Relaxed structures from a DFT study of Fe on In's site in In2O3 (Ia-3)

They can include metastable forms and reference structures, such as a clean host or a free molecule. Learned potentials proposed many of the starting structures, and made any amorphous part.

A periodic cell (FeIn63O96, charge +2, net moment 3 μB), relaxed in HSE06:
160
Lattice="-10.1395 0 10.1395 -10.1395 0 -10.1395 0 -10.1395 -10.1395" pbc="T T T"
In -10.514 -10.129 -17.767
O -9.027 -9.021 -16.782
O -11.915 -8.834 -16.506
In -10.151 -7.627 -15.582
In -7.61 -9.803 -15.199
O -13.625 -8.96 -14.093
O -11.259 -6.643 -14.096
O -9.038 -8.578 -14.029
O -6.262 -9.022 -13.637
In -12.669 -7.615 -12.679
In -7.605 -7.605 -12.674
In -10.477 -5.06 -12.679
O -11.326 -9.017 -11.707
O -8.949 -6.187 -11.712
O -14.088 -8.575 -11.34
O -3.952 -8.567 -11.253
O -6.173 -6.632 -11.32
O -11.706 -6.259 -11.296
O -11.257 -3.497 -11.331
O -8.555 -8.941 -11.244
In -10.131 -7.605 -10.483
In -12.671 -9.798 -10.136
In -2.558 -9.766 -10.129
In -7.601 -5.407 -10.15
In -12.676 -4.726 -10.149
In -15.207 -7.609 -9.797
In -5.06 -7.582 -9.766
In -10.13 -2.53 -9.802
O -16.778 -8.954 -9.017
O -6.554 -8.95 -9.003
O -8.983 -6.636 -8.95
O -13.639 -6.263 -9.03
O -8.568 -3.878 -9.022
O -14.088 -3.502 -8.954
O -11.713 -1.114 -9.021
O -11.25 -8.569 -8.947
O -1.297 -8.366 -8.835
O -3.296 -6.375 -8.842
O -14.017 -9.03 -8.568
O -16.411 -6.192 -8.575
O -6.184 -6.188 -8.567
O -11.329 -3.913 -8.574
O -8.96 -1.102 -8.578
O -3.765 -8.843 -8.365
In -10.482 -10.136 -7.6
In -5.421 -10.131 -7.557
In -17.75 -7.611 -7.615
In -12.675 -7.605 -7.605
In -7.6 -7.599 -7.594
Fe -2.536 -7.605 -7.605
In -14.868 -5.073 -7.609
In -9.796 -5.061 -7.604
In -4.697 -5.081 -7.582
In -12.686 -2.53 -7.611
In -7.605 -2.535 -7.604
O -1.306 -6.366 -6.844
O -14.03 -1.117 -6.655
O -8.939 -9.018 -6.634
O -11.333 -6.18 -6.641
O -16.416 -3.964 -6.638
O -6.251 -3.968 -6.631
O -3.775 -6.844 -6.374
O -16.367 -8.574 -6.259
O -14.1 -6.641 -6.262
O -9.035 -3.485 -6.268
O -11.276 -1.484 -6.259
O -11.711 -8.947 -6.179
O -6.187 -8.554 -6.249
O -18.796 -6.26 -6.206
O -8.572 -6.256 -6.192
O -3.498 -3.956 -6.188
O -13.645 -3.869 -6.191
O -6.643 -1.192 -6.187
In -10.143 -7.6 -5.412
In -15.225 -2.553 -5.41
In -5.081 -2.54 -5.407
In -7.623 -9.8 -5.054
In -12.68 -5.412 -5.073
In -2.513 -5.443 -5.08
In -17.764 -4.73 -5.074
In -7.611 -4.725 -5.067
In -12.723 -0.351 -5.079
In -5.061 -7.652 -4.719
In -15.219 -7.604 -4.726
In -10.145 -2.516 -4.73
O -16.795 -6.268 -3.965
O -6.622 -6.277 -3.973
O -11.708 -3.864 -3.964
O -1.563 -3.89 -3.968
O -8.578 -1.192 -3.952
O -13.644 -8.951 -3.913
O -9.035 -8.572 -3.863
O -11.262 -6.635 -3.869
O -16.334 -3.513 -3.875
O -6.188 -3.508 -3.878
O -14.108 -1.572 -3.88
O -3.953 -1.573 -3.878
O -3.881 -6.206 -3.585
O -6.26 -9.037 -3.498
O -14.024 -6.192 -3.502
O -19.088 -3.952 -3.508
O -8.946 -3.946 -3.513
O -11.348 -1.097 -3.519
In -10.481 -5.054 -2.552
In -5.41 -5.074 -2.554
In -9.8 -10.135 -2.516
In -12.681 -7.594 -2.53
In -7.605 -7.605 -2.535
In -15.555 -5.067 -2.54
In -17.744 -2.534 -2.536
In -12.675 -2.535 -2.535
In -7.607 -2.536 -2.534
In -2.536 -2.535 -2.535
In -14.87 -0.016 -2.517
In -9.796 -0.003 -2.529
In -4.733 -0.01 -2.53
O -8.951 -6.173 -1.571
O -14.002 -3.973 -1.551
O -3.872 -3.965 -1.585
O -16.404 -1.124 -1.557
O -6.262 -1.118 -1.562
O -11.33 -9.003 -1.484
O -6.176 -6.638 -1.206
O -11.243 -3.498 -1.19
O -19.162 -1.562 -1.192
O -9.017 -1.557 -1.194
O -8.589 -8.932 -1.097
O -11.726 -6.25 -1.116
O -16.772 -3.878 -1.118
O -6.627 -3.875 -1.124
O -13.642 -1.206 -1.105
O -3.508 -1.18 -1.102
In -10.149 -7.557 -0.35
In -15.206 -2.554 -0.34
In -5.073 -2.54 -0.344
In -7.588 -5.41 -0.015
In -12.627 -4.719 0.009
In -17.739 -0.345 -0.003
In -7.586 -0.34 0.005
In -10.125 -2.517 0.341
O -8.569 -3.88 1.103
O -11.705 -1.201 1.122
O -9.024 -6.656 1.18
O -14.074 -3.586 1.19
O -16.315 -1.585 1.199
O -6.168 -1.551 1.208
O -11.32 -3.953 1.586
O -8.934 -1.106 1.568
In -9.79 -5.079 2.487
In -12.665 -2.54 2.541
In -7.605 -2.535 2.535
In -15.554 -0.009 2.535
O -14.021 -1.157 3.504
O -9.043 -3.519 3.862
O -11.262 -1.568 3.884
O -6.642 -1.19 3.967
In -12.675 -0.344 5.079
In -10.137 -2.53 5.414
O -8.584 -1.195 6.194
O -11.339 -1.105 6.655

A periodic cell (FeIn63O96, charge +1, net moment 4 μB), relaxed in HSE06:
160
Lattice="-10.1395 0 10.1395 -10.1395 0 -10.1395 0 -10.1395 -10.1395" pbc="T T T"
In -10.516 -10.115 -17.77
O -8.966 -9.03 -16.798
O -11.718 -8.945 -16.362
In -10.144 -7.607 -15.562
In -7.605 -9.793 -15.209
O -13.641 -8.934 -14.099
O -9.015 -8.574 -14.027
O -11.255 -6.642 -14.023
O -6.244 -9.03 -13.62
In -14.864 -10.137 -12.675
In -12.674 -7.601 -12.672
In -7.597 -7.611 -12.671
In -10.471 -5.082 -12.684
In -4.695 -10.116 -12.648
O -11.328 -9.021 -11.71
O -8.93 -6.192 -11.703
O -8.568 -8.951 -11.256
O -14.091 -8.571 -11.332
O -6.138 -6.681 -11.334
O -11.702 -6.248 -11.254
O -11.252 -3.498 -11.338
O -3.793 -8.663 -11.205
In -10.136 -7.606 -10.482
In -12.675 -9.796 -10.139
Fe -2.536 -9.839 -10.139
In -7.589 -5.428 -10.135
In -12.675 -4.711 -10.139
In -15.214 -7.606 -9.797
In -5.048 -7.629 -9.776
In -10.117 -2.54 -9.83
O -11.844 -1.041 -9.158
O -1.278 -8.663 -9.074
O -16.782 -8.951 -9.022
O -6.63 -8.948 -9.021
O -3.511 -6.266 -9.02
O -13.647 -6.248 -9.024
O -8.572 -3.878 -9.029
O -11.259 -8.571 -8.947
O -9.028 -6.63 -8.944
O -14.098 -3.498 -8.941
O -3.849 -9.096 -8.618
O -14.022 -9.021 -8.569
O -16.42 -6.192 -8.576
O -6.26 -6.193 -8.572
O -11.334 -3.862 -8.584
O -9.019 -1.121 -8.6
In -10.486 -10.137 -7.604
In -17.753 -7.611 -7.607
In -12.675 -7.601 -7.607
In -7.605 -7.602 -7.6
In -2.576 -7.622 -7.619
In -14.879 -5.082 -7.594
In -9.8 -5.055 -7.61
In -4.735 -5.061 -7.6
In -12.715 -2.525 -7.6
In -7.615 -2.531 -7.605
O -11.339 -6.164 -6.652
O -1.209 -6.21 -6.658
O -8.946 -9.021 -6.638
O -16.411 -3.962 -6.634
O -6.269 -3.946 -6.629
O -14.024 -1.118 -6.631
O -16.335 -8.574 -6.252
O -6.18 -8.576 -6.266
O -14.094 -6.642 -6.256
O -3.965 -6.636 -6.263
O -9.032 -3.492 -6.271
O -11.268 -1.555 -6.328
O -11.709 -8.934 -6.18
O -18.719 -6.27 -6.191
O -8.577 -6.254 -6.188
O -13.653 -3.881 -6.184
O -3.507 -3.869 -6.174
O -6.644 -1.193 -6.188
In -10.134 -7.598 -5.419
In -15.22 -2.539 -5.406
In -5.068 -2.526 -5.396
In -7.605 -9.798 -5.07
In -12.676 -5.417 -5.064
In -2.535 -5.417 -5.076
In -17.745 -4.74 -5.07
In -7.605 -4.722 -5.07
In -12.685 -0.335 -5.078
In -15.206 -7.607 -4.717
In -5.076 -7.598 -4.72
In -10.143 -2.526 -4.743
O -6.633 -6.254 -3.952
O -11.703 -3.869 -3.965
O -1.557 -3.881 -3.956
O -8.566 -1.193 -3.952
O -13.631 -8.945 -3.917
O -9.03 -8.576 -3.873
O -11.246 -6.636 -3.877
O -16.77 -6.27 -3.948
O -16.317 -3.518 -3.873
O -6.178 -3.492 -3.869
O -14.092 -1.561 -3.879
O -3.942 -1.555 -3.811
O -6.264 -9.021 -3.501
O -14.001 -6.21 -3.482
O -3.871 -6.164 -3.488
O -19.079 -3.962 -3.505
O -8.941 -3.946 -3.51
O -11.328 -1.109 -3.537
In -12.634 -7.622 -2.52
In -7.605 -7.602 -2.539
In -15.539 -5.081 -2.529
In -10.475 -5.061 -2.54
In -5.41 -5.055 -2.529
In -17.731 -2.545 -2.543
In -12.673 -2.532 -2.541
In -7.595 -2.531 -2.535
In -2.495 -2.525 -2.539
In -9.792 0.001 -2.54
O -8.95 -6.193 -1.567
O -14.007 -3.954 -1.564
O -3.876 -3.862 -1.556
O -16.397 -1.123 -1.567
O -11.361 -9.096 -1.521
O -6.192 -1.121 -1.539
O -6.183 -6.63 -1.195
O -11.25 -3.499 -1.2
O -19.147 -1.574 -1.206
O -9 -1.565 -1.194
O -8.58 -8.948 -1.118
O -11.699 -6.266 -1.119
O -16.767 -3.896 -1.115
O -6.638 -3.878 -1.11
O -13.639 -1.193 -1.119
O -3.366 -1.041 -0.981
In -10.162 -7.629 -0.363
In -15.209 -2.537 -0.343
In -5.093 -2.54 -0.309
In -7.622 -5.428 -0.004
In -12.675 -4.725 0
In -17.743 -0.343 -0.01
In -7.606 -0.343 0.01
In -10.14 -2.537 0.344
O -8.583 -3.896 1.115
O -11.711 -1.193 1.119
O -9.072 -6.681 1.195
O -14.1 -3.499 1.2
O -16.35 -1.565 1.194
O -6.203 -1.574 1.206
O -11.343 -3.954 1.564
O -8.952 -1.123 1.567
In -9.811 -5.081 2.529
In -12.677 -2.532 2.541
In -7.619 -2.545 2.544
In -15.557 0.001 2.54
In -5.416 -0.006 2.533
O -14.022 -1.109 3.538
O -9.033 -3.518 3.873
O -11.258 -1.561 3.879
O -6.64 -1.2 3.956
In -12.665 -0.335 5.078
In -10.13 -2.539 5.406
O -8.57 -1.2 6.184
O -11.326 -1.118 6.631
In -9.794 -0.006 7.607

A periodic cell (FeIn63O96, net moment 5 μB), relaxed in HSE06:
160
Lattice="-10.1395 0 10.1395 -10.1395 0 -10.1395 0 -10.1395 -10.1395" pbc="T T T"
In -10.511 -10.125 -17.771
O -8.956 -9.027 -16.784
O -11.716 -8.943 -16.332
In -10.144 -7.608 -15.559
In -7.605 -9.795 -15.209
O -13.644 -8.944 -14.091
O -9.022 -8.574 -14.018
O -11.255 -6.636 -14.018
O -6.254 -9.027 -13.634
In -12.675 -7.602 -12.674
In -7.601 -7.606 -12.675
In -10.484 -5.068 -12.676
In -4.699 -10.125 -12.647
O -11.331 -9.023 -11.708
O -8.943 -6.187 -11.706
O -8.57 -8.947 -11.253
O -14.093 -8.572 -11.332
O -3.901 -8.602 -11.295
O -6.175 -6.645 -11.335
O -11.707 -6.259 -11.255
O -11.253 -3.5 -11.333
In -10.138 -7.603 -10.484
In -12.675 -9.794 -10.139
Fe -2.535 -9.802 -10.139
In -7.601 -5.415 -10.137
In -12.675 -4.718 -10.139
In -15.211 -7.603 -9.794
In -5.051 -7.622 -9.807
In -10.159 -2.51 -9.798
O -11.766 -1.125 -9.085
O -16.78 -8.947 -9.026
O -6.619 -8.945 -9.026
O -1.17 -8.602 -8.984
O -13.642 -6.259 -9.023
O -3.509 -6.27 -9.025
O -8.58 -3.873 -9.028
O -11.256 -8.572 -8.947
O -9.024 -6.636 -8.944
O -14.096 -3.5 -8.946
O -3.818 -9.097 -8.656
O -14.018 -9.023 -8.571
O -16.406 -6.187 -8.572
O -6.26 -6.192 -8.578
O -11.337 -3.924 -8.575
O -8.968 -1.114 -8.578
In -17.749 -7.606 -7.604
In -12.675 -7.602 -7.604
In -7.598 -7.605 -7.604
In -2.543 -7.623 -7.627
In -14.865 -5.068 -7.602
In -9.799 -5.063 -7.609
In -4.729 -5.073 -7.603
In -12.687 -2.506 -7.625
In -7.612 -2.535 -7.607
O -8.942 -9.023 -6.634
O -11.334 -6.179 -6.636
O -1.199 -6.193 -6.646
O -16.405 -3.956 -6.635
O -6.265 -3.953 -6.635
O -14.018 -1.108 -6.63
O -16.327 -8.574 -6.26
O -6.173 -8.58 -6.272
O -14.094 -6.636 -6.26
O -3.953 -6.647 -6.272
O -9.027 -3.503 -6.264
O -11.258 -1.56 -6.285
O -11.705 -8.944 -6.187
O -18.715 -6.265 -6.184
O -8.573 -6.263 -6.186
O -13.641 -3.87 -6.19
O -3.506 -3.877 -6.183
O -6.64 -1.195 -6.186
In -10.139 -7.603 -5.412
In -15.209 -2.535 -5.414
In -5.068 -2.532 -5.405
In -7.605 -9.802 -5.069
In -12.678 -5.414 -5.065
In -2.532 -5.414 -5.074
In -17.744 -4.728 -5.069
In -7.605 -4.725 -5.069
In -12.674 -0.342 -5.07
In -15.206 -7.608 -4.719
In -5.071 -7.603 -4.726
In -10.142 -2.532 -4.734
O -16.774 -6.265 -3.955
O -6.637 -6.263 -3.953
O -11.704 -3.877 -3.956
O -8.57 -1.195 -3.952
O -13.634 -8.943 -3.947
O -9.037 -8.58 -3.867
O -11.257 -6.647 -3.867
O -1.569 -3.87 -3.949
O -16.323 -3.505 -3.875
O -6.183 -3.503 -3.874
O -14.092 -1.566 -3.875
O -3.952 -1.56 -3.854
O -6.268 -9.023 -3.505
O -14.011 -6.193 -3.493
O -3.876 -6.179 -3.503
O -19.084 -3.956 -3.503
O -8.945 -3.953 -3.504
O -11.331 -1.116 -3.511
In -12.667 -7.623 -2.512
In -7.612 -7.605 -2.535
In -15.55 -5.073 -2.534
In -10.481 -5.073 -2.535
In -5.411 -5.063 -2.53
In -17.744 -2.535 -2.536
In -12.673 -2.536 -2.536
In -7.598 -2.535 -2.532
In -2.523 -2.506 -2.514
In -14.866 0.001 -2.535
In -9.792 -0.001 -2.536
O -8.95 -6.192 -1.561
O -14.013 -3.955 -1.565
O -3.873 -3.924 -1.564
O -16.404 -1.114 -1.565
O -6.242 -1.114 -1.561
O -11.392 -9.097 -1.483
O -6.186 -6.636 -1.195
O -11.253 -3.505 -1.195
O -19.162 -1.568 -1.195
O -9.016 -1.566 -1.193
O -8.591 -8.945 -1.113
O -11.701 -6.27 -1.114
O -16.773 -3.879 -1.116
O -6.63 -3.873 -1.111
O -13.642 -1.194 -1.115
O -3.444 -1.125 -1.054
In -10.159 -7.622 -0.332
In -15.21 -2.535 -0.343
In -5.051 -2.51 -0.34
In -7.608 -5.415 -0.002
In -12.675 -4.729 0
In -17.75 -0.344 -0.001
In -7.599 -0.344 0.002
In -10.139 -2.535 0.344
O -8.576 -3.879 1.116
O -11.707 -1.194 1.116
O -9.035 -6.645 1.196
O -14.096 -3.505 1.195
O -16.333 -1.566 1.194
O -6.188 -1.568 1.196
O -11.337 -3.955 1.565
O -8.946 -1.114 1.566
In -9.799 -5.073 2.535
In -12.676 -2.536 2.536
In -7.605 -2.535 2.537
In -15.557 -0.001 2.536
In -10.483 0.001 2.536
In -5.394 -0.001 2.516
O -14.019 -1.116 3.511
O -9.027 -3.505 3.875
O -11.257 -1.566 3.875
O -6.633 -1.194 3.951
In -12.675 -0.342 5.071
In -10.14 -2.535 5.414
O -8.577 -1.194 6.189
O -11.332 -1.108 6.631
In -9.816 -0.001 7.624

A periodic cell (FeIn63O96, charge +2, net moment 3 μB), relaxed in DD-r2SCAN (23.2% exact exchange):
160
Lattice="-10.079 0 10.079 -10.079 0 -10.079 0 -10.079 -10.079" pbc="T T T"
In -10.447 -10.069 -17.662
O -8.968 -8.97 -16.679
O -11.839 -8.784 -16.4
In -10.091 -7.584 -15.484
In -7.565 -9.746 -15.108
O -13.543 -8.902 -14.012
O -11.19 -6.601 -14.005
O -8.988 -8.527 -13.94
O -6.228 -8.972 -13.554
In -12.595 -7.568 -12.602
In -7.56 -7.56 -12.598
In -10.414 -5.03 -12.603
O -11.261 -8.966 -11.637
O -8.892 -6.147 -11.642
O -14.008 -8.523 -11.274
O -6.133 -6.593 -11.255
O -11.187 -3.476 -11.266
O -8.505 -8.886 -11.173
O -3.931 -8.518 -11.19
O -11.636 -6.223 -11.224
In -10.072 -7.559 -10.419
In -12.595 -9.739 -10.075
In -2.545 -9.713 -10.068
In -7.555 -5.374 -10.088
In -12.599 -4.699 -10.086
In -15.117 -7.564 -9.738
In -5.03 -7.535 -9.712
In -10.07 -2.515 -9.744
O -16.678 -8.898 -8.964
O -6.516 -8.895 -8.954
O -13.558 -6.228 -8.978
O -8.516 -3.852 -8.971
O -11.642 -1.113 -8.969
O -11.18 -8.518 -8.89
O -8.935 -6.596 -8.895
O -14.006 -3.481 -8.897
O -1.283 -8.321 -8.783
O -3.282 -6.336 -8.795
O -13.931 -8.979 -8.516
O -16.316 -6.152 -8.521
O -6.153 -6.149 -8.517
O -11.263 -3.894 -8.522
O -8.903 -1.092 -8.525
O -3.744 -8.797 -8.319
In -10.42 -10.077 -7.554
In -17.644 -7.565 -7.566
In -12.6 -7.56 -7.558
In -7.556 -7.554 -7.55
Fe -2.521 -7.56 -7.558
In -14.78 -5.043 -7.563
In -9.739 -5.032 -7.559
In -12.608 -2.515 -7.564
In -7.56 -2.52 -7.558
In -5.388 -10.071 -7.514
In -4.674 -5.051 -7.534
O -1.297 -6.322 -6.797
O -8.884 -8.967 -6.595
O -11.268 -6.14 -6.6
O -16.32 -3.943 -6.598
O -6.218 -3.948 -6.591
O -13.942 -1.106 -6.616
O -3.759 -6.798 -6.334
O -16.265 -8.523 -6.222
O -6.147 -8.502 -6.216
O -14.019 -6.601 -6.227
O -18.684 -6.224 -6.163
O -8.521 -6.221 -6.152
O -13.563 -3.844 -6.151
O -8.985 -3.465 -6.232
O -11.204 -1.476 -6.223
O -11.642 -8.891 -6.139
O -3.479 -3.927 -6.148
O -6.604 -1.188 -6.146
In -10.083 -7.555 -5.378
In -15.134 -2.536 -5.378
In -5.05 -2.525 -5.372
In -7.577 -9.741 -5.025
In -12.604 -5.38 -5.041
In -2.497 -5.406 -5.049
In -17.658 -4.703 -5.043
In -7.568 -4.698 -5.035
In -12.645 -0.348 -5.047
In -15.128 -7.56 -4.698
In -5.032 -7.604 -4.691
In -10.085 -2.502 -4.702
O -6.583 -6.242 -3.951
O -13.564 -8.896 -3.893
O -16.695 -6.234 -3.944
O -1.554 -3.863 -3.947
O -11.639 -3.839 -3.942
O -16.233 -3.492 -3.85
O -6.15 -3.488 -3.851
O -14.025 -1.562 -3.854
O -3.934 -1.564 -3.851
O -8.528 -1.188 -3.929
O -8.984 -8.52 -3.838
O -11.192 -6.596 -3.843
O -3.856 -6.164 -3.563
O -6.225 -8.985 -3.477
O -13.938 -6.153 -3.48
O -18.972 -3.931 -3.486
O -8.892 -3.926 -3.49
O -11.283 -1.087 -3.496
In -9.743 -10.075 -2.501
In -12.605 -7.552 -2.514
In -7.56 -7.56 -2.519
In -15.461 -5.037 -2.526
In -10.419 -5.026 -2.535
In -5.378 -5.045 -2.537
In -17.638 -2.519 -2.52
In -12.6 -2.52 -2.519
In -7.562 -2.522 -2.517
In -2.521 -2.52 -2.519
In -14.781 -0.014 -2.503
In -9.738 -0.004 -2.512
In -4.707 -0.01 -2.514
O -8.896 -6.135 -1.56
O -3.847 -3.945 -1.574
O -6.228 -1.109 -1.552
O -11.264 -8.955 -1.475
O -13.917 -3.953 -1.542
O -16.308 -1.114 -1.548
O -6.137 -6.599 -1.2
O -11.174 -3.478 -1.183
O -19.05 -1.553 -1.186
O -8.966 -1.549 -1.187
O -8.537 -8.877 -1.086
O -11.657 -6.217 -1.105
O -16.672 -3.853 -1.108
O -6.589 -3.851 -1.113
O -13.56 -1.201 -1.096
O -3.488 -1.178 -1.091
In -10.089 -7.515 -0.346
In -15.115 -2.538 -0.336
In -5.044 -2.527 -0.341
In -7.544 -5.379 -0.013
In -12.555 -4.693 0.01
In -17.632 -0.342 -0.002
In -7.542 -0.337 0.006
In -10.066 -2.504 0.34
O -8.519 -3.856 1.095
O -11.637 -1.196 1.113
O -8.974 -6.617 1.178
O -13.996 -3.564 1.185
O -16.214 -1.576 1.195
O -6.128 -1.543 1.203
O -11.257 -3.934 1.578
O -8.879 -1.097 1.56
In -9.733 -5.048 2.476
In -12.592 -2.525 2.526
In -7.56 -2.52 2.521
In -15.461 -0.008 2.521
O -13.936 -1.146 3.484
O -8.993 -3.497 3.838
O -11.194 -1.559 3.859
O -6.602 -1.185 3.946
In -12.6 -0.341 5.049
In -10.077 -2.513 5.382
O -8.532 -1.189 6.154
O -11.274 -1.095 6.616

A periodic cell (FeIn63O96, charge +1, net moment 4 μB), relaxed in DD-r2SCAN (23.2% exact exchange):
160
Lattice="-10.079 0 10.079 -10.079 0 -10.079 0 -10.079 -10.079" pbc="T T T"
In -10.448 -10.056 -17.662
O -8.908 -8.98 -16.696
O -11.648 -8.891 -16.259
In -10.083 -7.562 -15.466
In -7.56 -9.737 -15.118
O -13.559 -8.88 -14.017
O -8.965 -8.524 -13.94
O -11.186 -6.603 -13.936
O -6.211 -8.98 -13.54
In -14.776 -10.078 -12.599
In -4.672 -10.057 -12.574
In -12.599 -7.556 -12.595
In -7.553 -7.566 -12.596
In -10.409 -5.051 -12.607
O -11.263 -8.971 -11.639
O -8.876 -6.152 -11.633
O -14.01 -8.52 -11.266
O -6.1 -6.642 -11.269
O -11.183 -3.478 -11.272
O -8.517 -8.896 -11.186
O -11.633 -6.214 -11.184
O -3.781 -8.611 -11.147
In -10.076 -7.561 -10.418
Fe -2.521 -9.775 -10.078
In -12.599 -9.739 -10.078
In -7.544 -5.395 -10.075
In -12.599 -4.685 -10.078
In -10.06 -2.523 -9.77
In -15.123 -7.561 -9.739
In -5.019 -7.584 -9.72
O -11.765 -1.049 -9.102
O -16.682 -8.896 -8.971
O -6.588 -8.893 -8.97
O -1.259 -8.611 -9.01
O -13.566 -6.214 -8.973
O -3.489 -6.235 -8.97
O -8.521 -3.853 -8.979
O -11.189 -8.52 -8.89
O -8.976 -6.592 -8.888
O -14.016 -3.478 -8.885
O -3.818 -9.051 -8.573
O -13.935 -8.971 -8.518
O -16.323 -6.152 -8.524
O -6.224 -6.154 -8.521
O -11.268 -3.845 -8.531
O -8.958 -1.112 -8.547
In -10.423 -10.078 -7.558
In -17.645 -7.566 -7.561
In -12.6 -7.556 -7.562
In -7.559 -7.557 -7.555
In -2.559 -7.578 -7.572
In -9.742 -5.025 -7.565
In -4.707 -5.032 -7.554
In -12.638 -2.51 -7.555
In -7.569 -2.517 -7.56
In -14.79 -5.051 -7.55
O -8.89 -8.971 -6.598
O -1.204 -6.171 -6.617
O -11.273 -6.126 -6.611
O -16.315 -3.941 -6.595
O -6.233 -3.926 -6.59
O -13.937 -1.108 -6.591
O -11.196 -1.548 -6.291
O -16.234 -8.524 -6.217
O -6.139 -8.526 -6.231
O -14.013 -6.603 -6.221
O -3.943 -6.599 -6.228
O -8.98 -3.473 -6.235
O -11.64 -8.88 -6.14
O -18.607 -6.236 -6.15
O -8.525 -6.22 -6.148
O -13.571 -3.855 -6.144
O -3.486 -3.845 -6.135
O -6.604 -1.189 -6.147
In -10.074 -7.553 -5.386
In -15.129 -2.524 -5.373
In -5.038 -2.512 -5.363
In -7.56 -9.741 -5.039
In -12.6 -5.384 -5.033
In -2.519 -5.384 -5.045
In -17.639 -4.712 -5.039
In -7.56 -4.695 -5.039
In -12.608 -0.333 -5.046
In -15.115 -7.562 -4.69
In -5.046 -7.553 -4.692
In -10.082 -2.512 -4.715
O -13.551 -8.891 -3.897
O -16.67 -6.236 -3.928
O -6.594 -6.22 -3.93
O -1.549 -3.855 -3.934
O -11.634 -3.845 -3.943
O -14.011 -1.553 -3.853
O -8.516 -1.189 -3.931
O -8.981 -8.526 -3.847
O -11.177 -6.599 -3.85
O -16.217 -3.497 -3.847
O -6.139 -3.473 -3.843
O -3.924 -1.548 -3.788
O -6.23 -8.971 -3.48
O -13.916 -6.171 -3.461
O -3.846 -6.126 -3.467
O -18.963 -3.941 -3.483
O -8.886 -3.926 -3.488
O -11.263 -1.101 -3.514
In -12.56 -7.578 -2.506
In -7.561 -7.557 -2.523
In -15.446 -5.051 -2.514
In -10.413 -5.032 -2.524
In -5.377 -5.025 -2.513
In -17.626 -2.53 -2.527
In -12.597 -2.518 -2.525
In -7.551 -2.517 -2.518
In -2.482 -2.51 -2.522
In -9.735 -0.001 -2.524
O -8.895 -6.154 -1.557
O -13.922 -3.935 -1.555
O -16.303 -1.113 -1.558
O -11.302 -9.051 -1.505
O -3.852 -3.846 -1.547
O -6.162 -1.112 -1.531
O -6.144 -6.592 -1.19
O -11.18 -3.48 -1.194
O -19.037 -1.565 -1.2
O -8.951 -1.557 -1.188
O -8.531 -8.893 -1.108
O -11.631 -6.235 -1.108
O -16.667 -3.871 -1.106
O -6.599 -3.853 -1.099
O -13.558 -1.19 -1.109
O -3.355 -1.049 -0.976
In -10.101 -7.584 -0.358
In -15.118 -2.522 -0.34
In -5.06 -2.523 -0.308
In -7.576 -5.395 -0.003
In -12.599 -4.7 0.001
In -17.638 -0.341 -0.009
In -7.561 -0.341 0.01
In -10.08 -2.523 0.341
O -8.532 -3.871 1.107
O -11.641 -1.19 1.11
O -9.02 -6.642 1.192
O -14.018 -3.48 1.195
O -16.248 -1.557 1.189
O -6.162 -1.565 1.201
O -11.277 -3.935 1.556
O -8.896 -1.113 1.559
In -9.752 -5.051 2.516
In -12.602 -2.518 2.526
In -7.573 -2.53 2.528
In -15.463 -0.001 2.525
In -5.381 -0.007 2.517
O -13.936 -1.101 3.515
O -8.981 -3.497 3.848
O -11.188 -1.553 3.854
O -6.6 -1.195 3.935
In -12.59 -0.333 5.047
In -10.07 -2.524 5.374
O -8.52 -1.195 6.145
O -11.262 -1.108 6.592
In -9.738 -0.007 7.563
